Relaxed structures: Ra2AuInO4

Biaxial strain was applied to Ra2AuInO4 in the (110) plane. Positive strain is tensile. Indices refer to the conventional cell of the ordered crystal (P4/mmm). The atoms and the rest of the lattice relaxed, so that the only stress is the imposed one.

Ra2AuInO4 (P4/mmm), relaxed in HSE06 (our DFT code):
{"group": "P4/mmm", "cell": {"a": 4.216, "c": 8.568}, "sites": [["Au", "1c", 0.5, 0.5, 0], ["In", "1d", 0.5, 0.5, 0.5], ["O", "2e", 0, 0.5, 0.5], ["O", "2h", 0.5, 0.5, 0.2332], ["Ra", "2g", 0, 0, 0.2715]]}

Ra2AuInO4 (P4/mmm), relaxed in PBEsol+SOC (VASP):
{"group": "P4/mmm", "cell": {"a": 4.197, "c": 8.506}, "sites": [["Au", "1c", 0.5, 0.5, 0], ["In", "1d", 0.5, 0.5, 0.5], ["O", "2e", 0, 0.5, 0.5], ["O", "2h", 0.5, 0.5, 0.2338], ["Ra", "2g", 0, 0, 0.2688]]}

Ra2AuInO4 (P4/mmm), relaxed in r2SCAN+D3(BJ) (our DFT code):
{"group": "P4/mmm", "cell": {"a": 4.205, "c": 8.538}, "sites": [["Au", "1c", 0.5, 0.5, 0], ["In", "1d", 0.5, 0.5, 0.5], ["O", "2e", 0, 0.5, 0.5], ["O", "2h", 0.5, 0.5, 0.2342], ["Ra", "2g", 0, 0, 0.2685]]}

Ra2AuInO4 (P4/mmm), -0.75% biaxial strain in the (110) plane, relaxed in HSE06 (our DFT code):
{"group": "Cmmm", "cell": {"a": 5.918, "b": 5.993, "c": 8.502}, "sites": [["Au", "2b", 0, 0.5, 0], ["In", "2c", 0, 0.5, 0.5], ["O", "4f", 0.25, 0.25, 0.5], ["O", "4l", 0, 0.5, 0.234], ["Ra", "4k", 0, 0, 0.271]]}

Ra2AuInO4 (P4/mmm), -0.75% biaxial strain in the (110) plane, relaxed in PBEsol (our DFT code):
{"group": "Cmmm", "cell": {"a": 5.887, "b": 5.963, "c": 8.452}, "sites": [["Au", "2b", 0, 0.5, 0], ["In", "2c", 0, 0.5, 0.5], ["O", "4f", 0.25, 0.25, 0.5], ["O", "4l", 0, 0.5, 0.2346], ["Ra", "4k", 0, 0, 0.2688]]}

Ra2AuInO4 (P4/mmm), -0.75% biaxial strain in the (110) plane, relaxed in r2SCAN (our DFT code):
{"group": "Cmmm", "cell": {"a": 5.925, "b": 5.999, "c": 8.504}, "sites": [["Au", "2b", 0, 0.5, 0], ["In", "2c", 0, 0.5, 0.5], ["O", "4f", 0.25, 0.25, 0.5], ["O", "4l", 0, 0.5, 0.2348], ["Ra", "4k", 0, 0, 0.2686]]}

Ra2AuInO4 (P4/mmm), -0.75% biaxial strain in the (110) plane, relaxed in r2SCAN+D3(BJ) (our DFT code):
{"group": "Cmmm", "cell": {"a": 5.902, "b": 5.976, "c": 8.475}, "sites": [["Au", "2b", 0, 0.5, 0], ["In", "2c", 0, 0.5, 0.5], ["O", "4f", 0.25, 0.25, 0.5], ["O", "4l", 0, 0.5, 0.235], ["Ra", "4k", 0, 0, 0.2679]]}

Ra2AuInO4 (P4/mmm), +0.75% biaxial strain in the (110) plane, relaxed in HSE06 (our DFT code):
{"group": "Cmmm", "cell": {"a": 5.933, "b": 6.007, "c": 8.63}, "sites": [["Au", "2b", 0, 0.5, 0], ["In", "2c", 0, 0.5, 0.5], ["O", "4f", 0.25, 0.25, 0.5], ["O", "4l", 0, 0.5, 0.2324], ["Ra", "4k", 0, 0, 0.272]]}

Ra2AuInO4 (P4/mmm), +0.75% biaxial strain in the (110) plane, relaxed in PBEsol (our DFT code):
{"group": "Cmmm", "cell": {"a": 5.902, "b": 5.976, "c": 8.58}, "sites": [["Au", "2b", 0, 0.5, 0], ["In", "2c", 0, 0.5, 0.5], ["O", "4f", 0.25, 0.25, 0.5], ["O", "4l", 0, 0.5, 0.233], ["Ra", "4k", 0, 0, 0.2699]]}

Ra2AuInO4 (P4/mmm), +0.75% biaxial strain in the (110) plane, relaxed in r2SCAN (our DFT code):
{"group": "Cmmm", "cell": {"a": 5.94, "b": 6.014, "c": 8.632}, "sites": [["Au", "2b", 0, 0.5, 0], ["In", "2c", 0, 0.5, 0.5], ["O", "4f", 0.25, 0.25, 0.5], ["O", "4l", 0, 0.5, 0.2332], ["Ra", "4k", 0, 0, 0.2697]]}

Ra2AuInO4 (P4/mmm), +0.75% biaxial strain in the (110) plane, relaxed in r2SCAN+D3(BJ) (our DFT code):
{"group": "Cmmm", "cell": {"a": 5.917, "b": 5.991, "c": 8.603}, "sites": [["Au", "2b", 0, 0.5, 0], ["In", "2c", 0, 0.5, 0.5], ["O", "4f", 0.25, 0.25, 0.5], ["O", "4l", 0, 0.5, 0.2334], ["Ra", "4k", 0, 0, 0.269]]}

Ra2AuInO4 (P4/mmm), +1.5% biaxial strain in the (110) plane, relaxed in HSE06 (our DFT code):
{"group": "Cmmm", "cell": {"a": 5.904, "b": 6.052, "c": 8.694}, "sites": [["Au", "2b", 0, 0.5, 0], ["In", "2c", 0, 0.5, 0.5], ["O", "4f", 0.25, 0.25, 0.5], ["O", "4l", 0, 0.5, 0.2315], ["Ra", "4k", 0, 0, 0.2725]]}

Ra2AuInO4 (P4/mmm), +1.5% biaxial strain in the (110) plane, relaxed in PBEsol (our DFT code):
{"group": "Cmmm", "cell": {"a": 5.872, "b": 6.021, "c": 8.644}, "sites": [["Au", "2b", 0, 0.5, 0], ["In", "2c", 0, 0.5, 0.5], ["O", "4f", 0.25, 0.25, 0.5], ["O", "4l", 0, 0.5, 0.2321], ["Ra", "4k", 0, 0, 0.2704]]}

Ra2AuInO4 (P4/mmm), +1.5% biaxial strain in the (110) plane, relaxed in r2SCAN (our DFT code):
{"group": "Cmmm", "cell": {"a": 5.912, "b": 6.059, "c": 8.696}, "sites": [["Au", "2b", 0, 0.5, 0], ["In", "2c", 0, 0.5, 0.5], ["O", "4f", 0.25, 0.25, 0.5], ["O", "4l", 0, 0.5, 0.2323], ["Ra", "4k", 0, 0, 0.2702]]}

Ra2AuInO4 (P4/mmm), +1.5% biaxial strain in the (110) plane, relaxed in PBEsol+SOC (VASP):
{"group": "Cmmm", "cell": {"a": 5.875, "b": 6.025, "c": 8.637}, "sites": [["Au", "2b", 0, 0.5, 0], ["In", "2c", 0, 0.5, 0.5], ["O", "4f", 0.25, 0.25, 0.5], ["O", "4l", 0, 0.5, 0.2321], ["Ra", "4k", 0, 0, 0.2699]]}

Ra2AuInO4 (P4/mmm), +1.5% biaxial strain in the (110) plane, relaxed in r2SCAN+D3(BJ) (our DFT code):
{"group": "Cmmm", "cell": {"a": 5.889, "b": 6.035, "c": 8.667}, "sites": [["Au", "2b", 0, 0.5, 0], ["In", "2c", 0, 0.5, 0.5], ["O", "4f", 0.25, 0.25, 0.5], ["O", "4l", 0, 0.5, 0.2326], ["Ra", "4k", 0, 0, 0.2695]]}

Ra2AuInO4 (P4/mmm), +1.5% biaxial strain in the (110) plane, other dimensions held, relaxed in HSE06 (our DFT code):
{"group": "Cmmm", "cell": {"a": 5.963, "b": 6.052, "c": 8.694}, "sites": [["Au", "2b", 0, 0.5, 0], ["In", "2c", 0, 0.5, 0.5], ["O", "4f", 0.25, 0.25, 0.5], ["O", "4l", 0, 0.5, 0.2317], ["Ra", "4k", 0, 0, 0.2732]]}

Ra2AuInO4 (P4/mmm), +1.5% biaxial strain in the (110) plane, other dimensions held, relaxed in PBEsol (our DFT code):
{"group": "Cmmm", "cell": {"a": 5.932, "b": 6.021, "c": 8.644}, "sites": [["Au", "2b", 0, 0.5, 0], ["In", "2c", 0, 0.5, 0.5], ["O", "4f", 0.25, 0.25, 0.5], ["O", "4l", 0, 0.5, 0.2323], ["Ra", "4k", 0, 0, 0.2711]]}

Ra2AuInO4 (P4/mmm), +1.5% biaxial strain in the (110) plane, other dimensions held, relaxed in r2SCAN (our DFT code):
{"group": "Cmmm", "cell": {"a": 5.969, "b": 6.059, "c": 8.696}, "sites": [["Au", "2b", 0, 0.5, 0], ["In", "2c", 0, 0.5, 0.5], ["O", "4f", 0.25, 0.25, 0.5], ["O", "4l", 0, 0.5, 0.2325], ["Ra", "4k", 0, 0, 0.2708]]}

Ra2AuInO4 (P4/mmm), +1.5% biaxial strain in the (110) plane, other dimensions held, relaxed in r2SCAN+D3(BJ) (our DFT code):
{"group": "Cmmm", "cell": {"a": 5.946, "b": 6.035, "c": 8.667}, "sites": [["Au", "2b", 0, 0.5, 0], ["In", "2c", 0, 0.5, 0.5], ["O", "4f", 0.25, 0.25, 0.5], ["O", "4l", 0, 0.5, 0.2328], ["Ra", "4k", 0, 0, 0.2702]]}
